Relaxed structures: P-43m Cu3TaSe4(110) on P42/mnm SnO2(100)

1 cell of Cu3TaSe4(110) on 3 of SnO2(100), with [001] along [01-1]; the film is strained by +3.6% and −1.2% in the plane and −0.5% along its normal. The learned potential PET-MAD placed the film on the substrate, for up to three pairs of terminations. DFT then relaxed up to 6 Å on each side of the interface, with the rest of the substrate held and the rest of the film rigid, and the same atoms of each slab alone.

The strained slab of P-43m Cu3TaSe4(110) alone (15 Cu, 20 Se and 5 Ta atoms), relaxed in r2SCAN+rVV10:
40
Lattice="3.2048 4.7519 0 -6.4097 4.7519 0 0 0 33.6" pbc="T T F"
Se 0.051 1.557 6.911
Cu -0.787 3.679 7.3
Ta 0.991 2.691 8.886
Se 0.124 5.044 8.947
Cu 2.579 5.076 8.911
Se -3.015 7.516 8.873
Cu -3.78 6.281 10.829
Se 0.188 1.522 10.886
Cu -0.6 3.829 10.914
Se -3.04 3.914 10.865
Ta -2.218 5.08 12.847
Se 0.227 5.097 12.848
Se -3.007 7.392 12.847
Cu -0.577 7.435 12.851
Se 0.168 1.537 14.812
Se -3.036 3.913 14.837
Cu -0.603 3.874 14.802
Cu -3.806 6.251 14.845
Ta 0.987 2.704 16.799
Se 0.197 5.016 16.799
Cu 2.627 5.059 16.803
Se -2.978 7.473 16.8
Se 0.169 1.537 18.789
Se -3.037 3.912 18.764
Cu -0.602 3.875 18.797
Cu -3.808 6.25 18.754
Ta -2.218 5.08 20.751
Se 0.227 5.097 20.752
Se -3.007 7.392 20.75
Cu -0.577 7.435 20.755
Se 0.201 1.532 22.734
Cu -0.607 3.827 22.678
Se -3.041 3.916 22.736
Cu -3.765 6.28 22.759
Ta 1.006 2.681 24.741
Se 0.123 5.025 24.658
Cu 2.579 5.072 24.683
Se -3.001 7.519 24.711
Cu -0.835 3.648 26.271
Se 0.016 1.544 26.696
